Relaxed structures from a DFT study of C2H4 adsorbed on Al-terminated θ-CuAl2(001)

They can include metastable forms and reference structures, such as a clean host or a free molecule. Learned potentials proposed many of the starting structures, and made any amorphous part.

A slab (Al64C2Cu24H4), relaxed in rev-vdW-DF2 with the first 48 atoms held:
94
Lattice="12.0884 0 0 0 12.0884 0 0 0 22.5" pbc="T T F"
Al 3.979 0.957 6
Al 10.023 0.957 6
Al 0.957 2.065 6
Al 7.001 2.065 6
Al 5.088 3.979 6
Al 11.132 3.979 6
Al 2.065 5.088 6
Al 8.11 5.088 6
Al 3.979 7.001 6
Al 10.023 7.001 6
Al 0.957 8.11 6
Al 7.001 8.11 6
Al 5.088 10.023 6
Al 11.132 10.023 6
Al 2.065 11.132 6
Al 8.11 11.132 6
Cu 0 0 7.218
Cu 6.044 0 7.218
Cu 3.022 3.022 7.218
Cu 9.066 3.022 7.218
Cu 0 6.044 7.218
Cu 6.044 6.044 7.218
Cu 3.022 9.066 7.218
Cu 9.066 9.066 7.218
Al 2.065 0.957 8.435
Al 8.11 0.957 8.435
Al 5.088 2.065 8.435
Al 11.132 2.065 8.435
Al 0.957 3.979 8.435
Al 7.001 3.979 8.435
Al 3.979 5.088 8.435
Al 10.023 5.088 8.435
Al 2.065 7.001 8.435
Al 8.11 7.001 8.435
Al 5.088 8.11 8.435
Al 11.132 8.11 8.435
Al 0.957 10.023 8.435
Al 7.001 10.023 8.435
Al 3.979 11.132 8.435
Al 10.023 11.132 8.435
Cu 0 0 9.653
Cu 6.044 0 9.653
Cu 3.022 3.022 9.653
Cu 9.066 3.022 9.653
Cu 0 6.044 9.653
Cu 6.044 6.044 9.653
Cu 3.022 9.066 9.653
Cu 9.066 9.066 9.653
Al 10.024 0.94 10.814
Al 4.017 0.995 10.831
Al 0.949 2.084 10.8
Al 11.139 3.961 10.8
Al 8.071 5.048 10.832
Al 2.065 5.105 10.814
Al 3.964 7 10.819
Al 9.978 6.955 10.813
Al 0.942 8.124 10.808
Al 6.982 8.114 10.807
Al 5.107 10.018 10.807
Al 11.147 10.008 10.808
Al 8.125 11.133 10.819
Al 2.11 11.177 10.813
Al 6.977 2.093 10.888
Al 5.111 3.951 10.888
Cu 0.024 0.003 12.117
Cu 6.069 0.02 12.139
Cu 3.031 3.044 12.118
Cu 9.058 3.001 12.119
Cu 6.02 6.023 12.14
Cu 12.065 6.041 12.117
Cu 9.065 9.042 12.117
Cu 3.024 9.091 12.118
Al 8.24 0.832 13.056
Al 2.081 0.948 13.092
Al 11.167 2.085 13.106
Al 0.922 3.959 13.106
Al 10.008 5.096 13.092
Al 3.849 5.212 13.056
Al 8.124 6.983 13.096
Al 2.015 7.051 13.137
Al 5.106 8.15 13.106
Al 11.162 8.139 13.087
Al 0.926 9.993 13.087
Al 6.983 9.982 13.106
Al 3.965 11.15 13.095
Al 10.074 11.081 13.138
Al 4.815 1.789 13.373
Al 7.275 4.256 13.377
C 5.367 2.651 15.099
C 6.723 3.39 15.1
H 7.542 2.676 15.309
H 4.548 3.364 15.309
H 5.326 1.899 15.908
H 6.764 4.14 15.911

A slab (Al64C2Cu24H4), relaxed in rev-vdW-DF2 with the first 48 atoms held:
94
Lattice="12.0884 0 0 0 12.0884 0 0 0 22.5" pbc="T T F"
Al 3.979 0.957 6
Al 10.023 0.957 6
Al 0.957 2.065 6
Al 7.001 2.065 6
Al 5.088 3.979 6
Al 11.132 3.979 6
Al 2.065 5.088 6
Al 8.11 5.088 6
Al 3.979 7.001 6
Al 10.023 7.001 6
Al 0.957 8.11 6
Al 7.001 8.11 6
Al 5.088 10.023 6
Al 11.132 10.023 6
Al 2.065 11.132 6
Al 8.11 11.132 6
Cu 0 0 7.218
Cu 6.044 0 7.218
Cu 3.022 3.022 7.218
Cu 9.066 3.022 7.218
Cu 0 6.044 7.218
Cu 6.044 6.044 7.218
Cu 3.022 9.066 7.218
Cu 9.066 9.066 7.218
Al 2.065 0.957 8.435
Al 8.11 0.957 8.435
Al 5.088 2.065 8.435
Al 11.132 2.065 8.435
Al 0.957 3.979 8.435
Al 7.001 3.979 8.435
Al 3.979 5.088 8.435
Al 10.023 5.088 8.435
Al 2.065 7.001 8.435
Al 8.11 7.001 8.435
Al 5.088 8.11 8.435
Al 11.132 8.11 8.435
Al 0.957 10.023 8.435
Al 7.001 10.023 8.435
Al 3.979 11.132 8.435
Al 10.023 11.132 8.435
Cu 0 0 9.653
Cu 6.044 0 9.653
Cu 3.022 3.022 9.653
Cu 9.066 3.022 9.653
Cu 0 6.044 9.653
Cu 6.044 6.044 9.653
Cu 3.022 9.066 9.653
Cu 9.066 9.066 9.653
Al 3.978 0.936 10.825
Al 9.995 0.93 10.803
Al 0.956 2.079 10.819
Al 6.966 2.104 10.766
Al 5.087 3.988 10.823
Al 11.145 3.978 10.819
Al 2.085 5.107 10.807
Al 8.116 5.104 10.823
Al 3.989 7.011 10.849
Al 10.002 6.999 10.826
Al 0.97 8.106 10.825
Al 6.993 8.13 10.811
Al 5.11 10.014 10.812
Al 11.175 9.983 10.759
Al 2.083 11.139 10.822
Al 8.071 11.095 10.903
Cu 0.006 0.016 12.13
Cu 3.037 3.011 12.121
Cu 9.082 3.026 12.131
Cu 6.033 6.051 12.127
Cu 12.076 6.057 12.122
Cu 3.031 9.055 12.128
Cu 9.051 9.082 12.13
Cu 6.061 12.072 12.128
Al 8.137 0.961 13
Al 11.245 2.178 13.047
Al 10.03 11.156 12.982
Al 2.137 0.899 13.094
Al 5.136 2.084 13.103
Al 1 4.02 13.136
Al 6.98 3.956 13.105
Al 3.942 5.109 13.111
Al 9.96 5.162 13.093
Al 2.087 6.963 13.112
Al 8.095 7.012 13.13
Al 5.212 8.231 13.074
Al 11.154 8.157 13.101
Al 0.936 10.002 13.104
Al 3.987 11.123 13.124
Al 7.056 10.072 13.439
C 8.892 11.921 14.723
C 7.814 10.896 15.121
H 9.895 11.65 15.131
H 8.77 0.822 15.219
H 6.996 11.386 15.672
H 8.233 10.114 15.775

A slab (Al64C2Cu24H4), relaxed in rev-vdW-DF2 with the first 48 atoms held:
94
Lattice="12.0884 0 0 0 12.0884 0 0 0 22.5" pbc="T T F"
Al 3.979 0.957 6
Al 10.023 0.957 6
Al 0.957 2.065 6
Al 7.001 2.065 6
Al 5.088 3.979 6
Al 11.132 3.979 6
Al 2.065 5.088 6
Al 8.11 5.088 6
Al 3.979 7.001 6
Al 10.023 7.001 6
Al 0.957 8.11 6
Al 7.001 8.11 6
Al 5.088 10.023 6
Al 11.132 10.023 6
Al 2.065 11.132 6
Al 8.11 11.132 6
Cu 0 0 7.218
Cu 6.044 0 7.218
Cu 3.022 3.022 7.218
Cu 9.066 3.022 7.218
Cu 0 6.044 7.218
Cu 6.044 6.044 7.218
Cu 3.022 9.066 7.218
Cu 9.066 9.066 7.218
Al 2.065 0.957 8.435
Al 8.11 0.957 8.435
Al 5.088 2.065 8.435
Al 11.132 2.065 8.435
Al 0.957 3.979 8.435
Al 7.001 3.979 8.435
Al 3.979 5.088 8.435
Al 10.023 5.088 8.435
Al 2.065 7.001 8.435
Al 8.11 7.001 8.435
Al 5.088 8.11 8.435
Al 11.132 8.11 8.435
Al 0.957 10.023 8.435
Al 7.001 10.023 8.435
Al 3.979 11.132 8.435
Al 10.023 11.132 8.435
Cu 0 0 9.653
Cu 6.044 0 9.653
Cu 3.022 3.022 9.653
Cu 9.066 3.022 9.653
Cu 0 6.044 9.653
Cu 6.044 6.044 9.653
Cu 3.022 9.066 9.653
Cu 9.066 9.066 9.653
Al 3.961 0.933 10.795
Al 10.02 0.925 10.788
Al 0.935 2.08 10.793
Al 5.1 3.97 10.822
Al 11.125 3.96 10.81
Al 2.07 5.115 10.816
Al 8.117 5.096 10.809
Al 3.959 7.015 10.832
Al 10.018 6.999 10.823
Al 7.004 8.132 10.812
Al 0.936 8.154 10.754
Al 5.106 10.026 10.816
Al 8.135 11.128 10.78
Al 7.004 2.057 10.854
Al 11.138 10.063 10.903
Al 2.044 11.113 10.866
Cu 6.081 0.004 12.133
Cu 9.049 2.983 12.132
Cu 3.019 3.058 12.118
Cu 12.069 6.013 12.111
Cu 6.024 6.06 12.13
Cu 3.024 9.103 12.148
Cu 0.012 12.076 12.109
Cu 9.128 9.084 12.152
Al 8.336 0.714 13.035
Al 11.339 8.2 12.984
Al 2.096 0.977 13.071
Al 11.127 2.029 13.118
Al 5.098 2.093 13.104
Al 0.884 3.91 13.081
Al 6.952 3.953 13.101
Al 9.959 5.096 13.093
Al 3.863 5.21 13.073
Al 8.133 6.983 13.102
Al 1.988 7.08 13.143
Al 5.175 8.202 13.082
Al 7.072 10.04 13.139
Al 3.973 11.211 13.088
Al 1.151 10.184 13.478
Al 10.271 10.987 13.567
C 0.556 10.602 15.37
C 11.102 10.623 15.389
H 0.962 11.594 15.63
H 10.699 9.657 15.737
H 0.979 9.88 16.089
H 10.716 11.394 16.08
